Relaxed structures: R-3 MgTiO3(01-12) on Fm-3m CaF2(110)

3 cells of MgTiO3(01-12) on 4 of CaF2(110), with [01-1-1] along [001]; the film is strained by +1.4% and −0.4% in the plane and −0.3% along its normal. The learned potential PET-MAD placed the film on the substrate, for up to three pairs of terminations. DFT then relaxed up to 6 Å on each side of the interface, with the rest of the substrate held and the rest of the film rigid, and the same atoms of each slab alone.

The interface (40 Ca, 80 F, 30 Mg, 90 O and 30 Ti atoms), relaxed in r2SCAN+rVV10:
270
Lattice="0 5.4269 0 -15.3495 0 0 0 0 50.4" pbc="T T F"
F -15.347 1.426 7.139
F -11.509 1.426 7.139
F -7.672 1.426 7.139
F -3.835 1.426 7.139
F -15.346 4 7.147
F -11.509 4 7.147
F -7.671 4 7.147
F -3.834 4 7.147
Ca -13.428 2.713 7.327
Ca -9.591 2.713 7.327
Ca -5.753 2.713 7.327
Ca -1.916 2.713 7.327
Ca -11.511 0 8.998
Ca -7.673 0 8.998
Ca -3.836 0 8.998
Ca 0.001 0 8.998
F -13.429 1.349 9.101
F -9.591 1.349 9.101
F -5.754 1.349 9.101
F -1.917 1.349 9.101
F -13.428 4.078 9.103
F -9.591 4.078 9.103
F -5.754 4.078 9.103
F -1.916 4.078 9.103
F -11.511 1.355 10.985
F -7.673 1.355 10.985
F -3.836 1.355 10.985
F 0.001 1.355 10.985
Ca -13.43 2.713 11.02
Ca -9.593 2.713 11.02
Ca -5.755 2.713 11.02
Ca -1.918 2.713 11.02
F -11.511 4.071 10.986
F -7.674 4.071 10.986
F -3.836 4.071 10.986
F 0.001 4.071 10.986
Ca -11.512 0 12.915
Ca -7.675 0 12.915
Ca -3.837 0 12.915
Ca 0 0 12.915
F -13.431 1.357 12.915
F -9.593 1.357 12.915
F -5.756 1.357 12.915
F -1.919 1.357 12.915
F -13.431 4.07 12.915
F -9.593 4.07 12.915
F -5.756 4.07 12.915
F -1.919 4.07 12.915
F -11.512 1.357 14.833
F -7.675 1.357 14.833
F -3.837 1.357 14.833
F 0 1.357 14.833
Ca -13.431 2.713 14.833
Ca -9.593 2.713 14.833
Ca -5.756 2.713 14.833
Ca -1.919 2.713 14.833
F -11.512 4.07 14.833
F -7.675 4.07 14.833
F -3.837 4.07 14.833
F 0 4.07 14.833
Ca -11.512 0 16.752
Ca -7.675 0 16.752
Ca -3.837 0 16.752
Ca 0 0 16.752
F -13.431 1.357 16.752
F -9.593 1.357 16.752
F -5.756 1.357 16.752
F -1.919 1.357 16.752
F -13.431 4.07 16.752
F -9.593 4.07 16.752
F -5.756 4.07 16.752
F -1.919 4.07 16.752
F -11.512 1.357 18.671
F -7.675 1.357 18.671
F -3.837 1.357 18.671
F 0 1.357 18.671
Ca -13.431 2.713 18.671
Ca -9.593 2.713 18.671
Ca -5.756 2.713 18.671
Ca -1.919 2.713 18.671
F -11.512 4.07 18.671
F -7.675 4.07 18.671
F -3.837 4.07 18.671
F 0 4.07 18.671
Ca -11.534 0.014 20.535
Ca -7.657 0.042 20.534
F -9.648 1.4 20.541
F -9.628 4.137 20.534
F -13.468 1.322 20.648
F -5.692 1.367 20.609
F -1.857 1.372 20.558
F -13.488 4.024 20.6
F -5.702 4.069 20.579
Ca -3.784 5.37 20.641
Ca -0.059 5.37 20.643
F -1.915 3.994 20.701
F -7.648 4.131 22.305
F -7.864 1.452 22.382
F -11.657 4.177 22.435
F -11.467 1.512 22.473
Ca -13.416 2.632 22.526
Ca -5.959 2.678 22.481
Ca -9.599 2.904 22.454
F -15.282 3.831 22.648
F -2.981 0.512 22.651
F -15.305 1.124 22.726
Ca -1.912 2.466 22.732
F -3.928 3.462 22.714
F -5.603 0.584 23.32
F -9.517 4.517 23.943
Ca -7.603 0.16 24.236
Ca -11.303 0.251 24.25
Ca -4.012 4.928 24.494
F -9.295 1.629 24.593
F -6.627 3.644 24.649
Ca -14.972 4.969 24.562
F -1.859 4.094 24.677
F -13.538 1.366 24.753
F -12.769 4.107 24.829
F -3.258 1.598 24.942
O -5.662 0.677 26.192
O -0.566 0.667 26.311
O -15.077 3.39 26.268
O -4.663 3.456 26.294
O -10.97 0.647 26.41
O -10.112 3.373 26.388
Ti -4.209 1.729 26.649
Mg -6.527 4.08 26.609
Ti -14.472 1.72 26.729
Ti -9.479 1.752 26.674
Mg -11.891 4.175 26.713
Mg -1.547 4.178 26.66
O -8.117 0.09 26.993
O -3.04 0.122 27.231
O -13.353 0.114 27.336
O -7.713 2.622 27.334
O -12.833 2.641 27.507
O -2.532 2.663 27.51
Ti -6.767 1.155 28.023
Ti -1.649 1.185 28.134
Mg -9.218 4.149 28.072
Ti -11.902 1.167 28.166
Mg -14.386 4.052 28.197
Mg -4.08 4.082 28.165
O -5.032 1.924 28.412
O -10.106 1.84 28.482
O -15.236 1.955 28.47
O -6.005 4.693 28.541
O -11.128 4.687 28.634
O -0.89 4.713 28.607
O -7.429 1.063 29.772
O -12.542 1.075 29.908
O -2.316 1.08 29.865
O -13.536 3.828 30.021
O -8.411 3.847 29.957
O -3.301 3.836 30.008
Mg -14.383 1.877 30.307
Mg -9.261 1.887 30.282
Mg -4.173 1.884 30.266
Ti -11.825 4.564 30.323
Ti -6.713 4.578 30.263
Ti -1.595 4.574 30.312
O -10.817 3.175 31.038
O -5.723 3.182 31.005
O -0.601 3.181 31.028
O -10.272 0.298 31.127
O -5.171 0.298 31.096
O -0.054 0.3 31.118
Mg -11.831 1.619 31.835
Mg -6.715 1.619 31.835
Mg -1.599 1.619 31.835
Ti -14.383 4.336 31.833
Ti -9.267 4.336 31.833
Ti -4.15 4.336 31.833
O -12.699 5.103 32.129
O -7.583 5.103 32.129
O -2.466 5.103 32.129
O -13.696 2.404 32.238
O -8.579 2.404 32.238
O -3.463 2.404 32.238
O -15.069 4.196 33.565
O -9.953 4.196 33.565
O -4.836 4.196 33.565
O -10.953 1.496 33.675
O -5.837 1.496 33.675
O -0.72 1.496 33.675
Ti -14.385 2.263 33.971
Ti -9.269 2.263 33.971
Ti -4.152 2.263 33.971
Mg -11.82 4.978 33.969
Mg -6.703 4.978 33.969
Mg -1.587 4.978 33.969
O -13.384 0.861 34.699
O -8.268 0.861 34.699
O -3.151 0.861 34.699
O -12.827 3.409 34.786
O -7.711 3.409 34.786
O -2.594 3.409 34.786
Ti -11.825 2.008 35.513
Ti -6.708 2.008 35.513
Ti -1.592 2.008 35.513
Mg -14.39 4.718 35.516
Mg -9.273 4.718 35.516
Mg -4.157 4.718 35.516
O -15.257 2.774 35.809
O -10.141 2.774 35.809
O -5.024 2.774 35.809
O -11.137 0.075 35.919
O -6.021 0.075 35.919
O -0.904 0.075 35.919
O -12.511 1.868 37.246
O -7.395 1.868 37.246
O -2.278 1.868 37.246
O -13.512 4.594 37.356
O -8.395 4.594 37.356
O -3.279 4.594 37.356
Mg -14.378 2.65 37.65
Mg -9.262 2.65 37.65
Mg -4.145 2.65 37.65
Ti -11.827 5.361 37.651
Ti -6.711 5.361 37.651
Ti -1.594 5.361 37.651
O -10.826 3.96 38.379
O -5.71 3.96 38.379
O -0.593 3.96 38.379
O -10.268 1.084 38.451
O -5.152 1.084 38.451
O -0.035 1.084 38.451
Mg -11.825 2.379 39.173
Mg -6.708 2.379 39.173
Mg -1.591 2.379 39.173
Ti -14.39 5.121 39.188
Ti -9.273 5.121 39.188
Ti -4.157 5.121 39.188
O -12.689 0.44 39.491
O -7.572 0.44 39.491
O -2.456 0.44 39.491
O -13.661 3.188 39.629
O -8.545 3.188 39.629
O -3.428 3.188 39.629
O -15.099 5.007 40.88
O -9.983 5.007 40.88
O -4.866 5.007 40.88
O -10.96 2.343 40.997
O -5.844 2.343 40.997
O -0.728 2.343 40.997
Mg -11.881 0.237 41.363
Mg -6.764 0.237 41.363
Mg -1.648 0.237 41.363
Ti -14.271 3.085 41.383
Ti -9.155 3.085 41.383
Ti -4.038 3.085 41.383
O -13.416 1.612 42.11
O -8.299 1.612 42.11
O -3.183 1.612 42.11
O -12.908 4.168 42.255
O -7.791 4.168 42.255
O -2.675 4.168 42.255
Ti -11.623 2.621 42.709
Ti -6.507 2.621 42.709
Ti -1.39 2.621 42.709
Mg -14.517 0.059 42.809
Mg -9.4 0.059 42.809
Mg -4.284 0.059 42.809
O -15.314 3.631 43.113
O -10.197 3.631 43.113
O -5.081 3.631 43.113
O -11.098 0.99 43.236
O -5.981 0.99 43.236
O -0.865 0.99 43.236

The strained slab of R-3 MgTiO3(01-12) alone (30 Mg, 90 O and 30 Ti atoms), relaxed in r2SCAN+rVV10:
150
Lattice="0 5.4269 0 -15.3495 0 0 0 0 30.24" pbc="T T F"
O -15.092 3.295 6.627
O -9.976 3.295 6.627
O -4.859 3.294 6.627
O -10.901 0.647 6.742
O -5.784 0.647 6.742
O -0.668 0.647 6.742
Mg -11.686 4.218 7.042
Mg -6.569 4.218 7.042
Mg -1.453 4.218 7.042
Ti -14.588 1.651 7.151
Ti -9.472 1.651 7.151
Ti -4.355 1.651 7.151
O -13.307 0.111 7.6
O -8.191 0.111 7.6
O -3.074 0.111 7.599
O -12.79 2.669 7.758
O -7.673 2.669 7.758
O -2.557 2.669 7.758
Ti -11.941 1.193 8.47
Ti -6.825 1.193 8.47
Ti -1.708 1.193 8.47
Mg -14.323 4.043 8.492
Mg -9.207 4.043 8.492
Mg -4.09 4.043 8.492
O -15.249 1.928 8.866
O -10.133 1.928 8.866
O -5.016 1.928 8.866
O -11.098 4.694 8.976
O -5.981 4.694 8.976
O -0.865 4.694 8.976
O -12.547 1.085 10.226
O -7.431 1.085 10.226
O -2.314 1.085 10.226
O -13.521 3.839 10.364
O -8.404 3.839 10.364
O -3.288 3.839 10.364
Mg -14.384 1.887 10.689
Mg -9.268 1.887 10.689
Mg -4.151 1.887 10.689
Ti -11.816 4.577 10.669
Ti -6.699 4.577 10.669
Ti -1.583 4.577 10.669
O -10.823 3.186 11.406
O -5.707 3.186 11.406
O -0.59 3.186 11.406
O -10.279 0.306 11.495
O -5.162 0.306 11.495
O -0.046 0.306 11.495
Mg -11.825 1.626 12.211
Mg -6.709 1.626 12.211
Mg -1.592 1.626 12.211
Ti -14.377 4.343 12.208
Ti -9.26 4.343 12.208
Ti -4.144 4.343 12.208
O -12.693 5.11 12.505
O -7.577 5.11 12.505
O -2.46 5.11 12.505
O -13.689 2.411 12.614
O -8.573 2.411 12.614
O -3.456 2.411 12.614
O -15.063 4.203 13.941
O -9.947 4.203 13.941
O -4.83 4.203 13.941
O -10.947 1.503 14.051
O -5.831 1.503 14.051
O -0.714 1.503 14.051
Ti -14.379 2.27 14.347
Ti -9.263 2.27 14.347
Ti -4.146 2.27 14.347
Mg -11.814 4.985 14.345
Mg -6.697 4.985 14.345
Mg -1.581 4.985 14.345
O -13.378 0.868 15.074
O -8.261 0.868 15.074
O -3.145 0.868 15.074
O -12.821 3.416 15.162
O -7.705 3.416 15.162
O -2.588 3.416 15.162
Ti -11.819 2.015 15.889
Ti -6.702 2.015 15.889
Ti -1.586 2.015 15.889
Mg -14.384 4.725 15.892
Mg -9.267 4.725 15.892
Mg -4.151 4.725 15.892
O -15.251 2.781 16.185
O -10.135 2.781 16.185
O -5.018 2.781 16.185
O -11.131 0.082 16.295
O -6.015 0.082 16.295
O -0.898 0.082 16.295
O -12.505 1.875 17.622
O -7.388 1.875 17.622
O -2.272 1.875 17.622
O -13.505 4.601 17.731
O -8.389 4.601 17.731
O -3.272 4.601 17.731
Mg -14.372 2.657 18.026
Mg -9.255 2.657 18.026
Mg -4.139 2.657 18.026
Ti -11.821 5.368 18.027
Ti -6.704 5.368 18.027
Ti -1.588 5.368 18.027
O -10.262 1.091 18.827
O -5.145 1.091 18.827
O -0.029 1.091 18.827
O -10.82 3.967 18.755
O -5.703 3.967 18.755
O -0.587 3.967 18.755
Mg -11.818 2.386 19.549
Mg -6.702 2.386 19.549
Mg -1.585 2.386 19.549
Ti -14.383 5.128 19.564
Ti -9.267 5.128 19.564
Ti -4.151 5.128 19.564
O -12.683 0.447 19.867
O -7.566 0.447 19.867
O -2.45 0.447 19.867
O -13.655 3.196 20.004
O -8.538 3.196 20.004
O -3.422 3.196 20.004
O -15.093 5.014 21.256
O -9.976 5.014 21.256
O -4.86 5.014 21.256
O -10.954 2.35 21.372
O -5.838 2.35 21.372
O -0.721 2.35 21.372
Mg -11.875 0.244 21.739
Mg -6.758 0.244 21.739
Mg -1.642 0.244 21.739
Ti -14.265 3.092 21.759
Ti -9.149 3.092 21.759
Ti -4.032 3.092 21.759
O -13.41 1.619 22.485
O -8.293 1.619 22.485
O -3.177 1.619 22.485
O -12.902 4.175 22.631
O -7.785 4.175 22.631
O -2.669 4.175 22.631
Ti -11.617 2.628 23.085
Ti -6.501 2.628 23.085
Ti -1.384 2.628 23.085
Mg -14.51 0.066 23.185
Mg -9.394 0.066 23.185
Mg -4.277 0.066 23.185
O -15.307 3.638 23.488
O -10.191 3.638 23.488
O -5.074 3.638 23.488
O -11.091 0.997 23.611
O -5.975 0.997 23.611
O -0.858 0.997 23.611
